Relaxed structures: Pbam Ti9Se2(010) on P63/mmc Ti(0001)

3 cells of Ti9Se2(010) on 10 of Ti(0001), with [101] along [5-4-10]; the film is strained by +4.8% and +0.3% in the plane and −2.1% along its normal. The learned potential PET-MAD placed the film on the substrate, for up to three pairs of terminations. DFT then relaxed up to 6 Å on each side of the interface, with the rest of the substrate held and the rest of the film rigid, and the same atoms of each slab alone.

The interface (12 Se and 104 Ti atoms), relaxed in r2SCAN+rVV10:
116
Lattice="-1.465 7.6124 0 -8.79 -5.0749 0 0 0 38.4" pbc="T T F"
Ti -7.334 -4.228 6.969
Ti -8.799 -1.69 6.969
Ti -5.869 -1.69 6.969
Ti -2.939 -1.69 6.969
Ti -7.334 0.847 6.969
Ti -4.404 0.847 6.969
Ti -1.474 0.847 6.969
Ti -5.869 3.385 6.969
Ti -2.939 3.385 6.969
Ti -1.474 5.922 6.969
Ti -8.79 -3.384 9.14
Ti -7.325 -0.847 9.14
Ti -4.395 -0.847 9.14
Ti -8.79 1.691 9.14
Ti -5.86 1.691 9.14
Ti -2.93 1.691 9.14
Ti -7.325 4.228 9.14
Ti -4.395 4.228 9.14
Ti -1.465 4.228 9.14
Ti -2.93 6.765 9.14
Ti -7.325 -4.229 11.5
Ti -8.79 -1.692 11.5
Ti -5.86 -1.692 11.5
Ti -2.93 -1.692 11.5
Ti -7.325 0.846 11.5
Ti -4.395 0.846 11.5
Ti -1.465 0.846 11.5
Ti -5.86 3.383 11.5
Ti -2.93 3.383 11.5
Ti -1.465 5.921 11.5
Ti -5.841 -3.33 13.744
Ti -8.906 -3.397 13.76
Ti -7.291 -0.837 13.796
Ti -8.787 1.634 13.826
Ti -4.39 4.224 13.791
Ti -1.502 4.266 13.759
Ti -2.895 6.759 13.832
Ti -4.36 -0.819 13.875
Ti -2.962 1.631 13.885
Ti -5.873 1.682 13.862
Ti -7.375 -4.088 15.849
Ti -8.786 -1.651 15.873
Ti -5.888 3.49 16.035
Ti -5.87 -1.622 16.115
Ti -1.483 0.744 16.133
Ti -7.402 0.888 16.115
Ti -2.826 3.301 16.072
Ti -4.321 5.797 16.084
Ti -1.487 5.861 16.075
Ti -4.602 0.861 16.371
Se -9.817 2.746 18.09
Se -2.89 1.447 18.206
Se -6.273 2.009 18.215
Ti -6.127 -3.317 18.336
Ti -0.535 2.749 18.334
Ti -4.196 3.741 18.395
Ti -3.966 -1.369 18.604
Ti -6.894 -0.655 18.613
Ti -1.799 5.204 18.785
Ti -1.52 -0.045 19.836
Ti -4.758 0.833 19.93
Ti -8.255 1.561 19.872
Ti -7.915 -3.359 20.517
Ti -2.47 2.748 20.494
Ti -5.973 3.446 20.536
Ti -8.969 -0.943 20.834
Ti -5.623 -1.817 20.852
Ti -3.74 5.033 20.867
Ti -1.484 6.265 21.847
Ti -3.427 -0.48 21.932
Ti -6.811 0.351 21.902
Ti -1.099 1.278 22.283
Ti -4.475 2.156 22.305
Ti -7.922 2.948 22.286
Ti -7.593 -2.223 23.149
Ti -2.221 3.698 23.149
Ti -5.64 4.544 23.149
Se -2.955 1.095 24.052
Se -6.374 1.941 24.052
Se -9.792 2.786 24.052
Ti -5.245 -0.481 24.222
Ti -8.664 0.364 24.222
Ti -3.292 6.285 24.222
Ti -0.85 2.058 25.463
Ti -4.269 2.903 25.463
Ti -7.687 3.749 25.463
Se -7.35 -1.442 25.634
Se -1.979 4.478 25.634
Se -5.397 5.324 25.634
Ti -3.2 0.316 26.537
Ti -6.619 1.161 26.537
Ti -10.037 2.007 26.537
Ti -5.476 -1.251 27.375
Ti -8.895 -0.405 27.375
Ti -3.523 5.516 27.375
Ti -7.811 -3.011 27.788
Ti -2.439 2.91 27.788
Ti -5.857 3.756 27.788
Ti -1.263 0.679 28.715
Ti -4.681 1.525 28.715
Ti -8.1 2.371 28.715
Ti -3.514 -0.778 29.27
Ti -6.932 0.068 29.27
Ti -1.56 5.989 29.27
Ti -5.857 -2.591 29.776
Ti -9.275 -1.745 29.776
Ti -3.904 4.176 29.776
Ti -8.154 -4.123 30.627
Ti -2.782 1.798 30.627
Ti -6.201 2.643 30.627
Ti -1.698 -0.754 31.257
Ti -5.117 0.092 31.257
Ti -8.535 0.938 31.257
Se -3.944 -2.268 31.507
Se -7.363 -1.422 31.507
Se -1.991 4.499 31.507

The strained slab of Pbam Ti9Se2(010) alone (12 Se and 54 Ti atoms), relaxed in r2SCAN+rVV10:
66
Lattice="-1.465 7.6124 0 -8.79 -5.0749 0 0 0 26.88" pbc="T T F"
Se -8.284 -4.552 6.693
Se -2.912 1.37 6.693
Se -6.33 2.216 6.693
Ti -6.049 -3.059 7.057
Ti -0.676 2.862 7.057
Ti -4.096 3.708 7.057
Ti -3.705 -1.34 7.583
Ti -7.12 -0.493 7.582
Ti -1.749 5.426 7.583
Ti -1.428 0.125 8.468
Ti -4.845 0.972 8.468
Ti -8.263 1.818 8.468
Ti -7.881 -3.168 9.092
Ti -2.508 2.755 9.092
Ti -5.927 3.6 9.092
Ti -5.63 -1.702 9.491
Ti -9.046 -0.855 9.49
Ti -3.676 5.066 9.491
Ti -3.415 -0.371 10.411
Ti -6.833 0.475 10.411
Ti -1.461 6.395 10.411
Ti -1.068 1.399 10.892
Ti -4.486 2.245 10.892
Ti -7.904 3.09 10.892
Ti -7.588 -2.13 11.746
Ti -2.216 3.791 11.746
Ti -5.635 4.637 11.746
Se -8.322 -4.733 12.648
Se -2.951 1.187 12.648
Se -6.369 2.033 12.648
Ti -5.24 -0.389 12.819
Ti -8.659 0.457 12.819
Ti -3.287 6.378 12.819
Ti -0.845 2.15 14.059
Ti -4.264 2.996 14.059
Ti -7.682 3.842 14.059
Se -3.927 -2.195 14.231
Se -7.346 -1.35 14.231
Se -1.974 4.571 14.231
Ti -3.195 0.408 15.133
Ti -6.614 1.254 15.133
Ti -10.032 2.1 15.133
Ti -5.472 -1.158 15.971
Ti -8.89 -0.312 15.971
Ti -3.518 5.608 15.971
Ti -7.806 -2.918 16.385
Ti -2.434 3.002 16.385
Ti -5.853 3.848 16.385
Ti -1.258 0.772 17.312
Ti -4.677 1.617 17.312
Ti -8.095 2.463 17.312
Ti -3.509 -0.685 17.866
Ti -6.927 0.161 17.866
Ti -1.556 6.082 17.866
Ti -5.852 -2.498 18.373
Ti -9.271 -1.652 18.373
Ti -3.899 4.269 18.373
Ti -8.149 -4.031 19.223
Ti -2.778 1.89 19.223
Ti -6.196 2.736 19.223
Ti -1.694 -0.661 19.854
Ti -5.112 0.184 19.854
Ti -8.53 1.03 19.854
Se -3.94 -2.175 20.104
Se -7.358 -1.329 20.104
Se -1.986 4.591 20.104
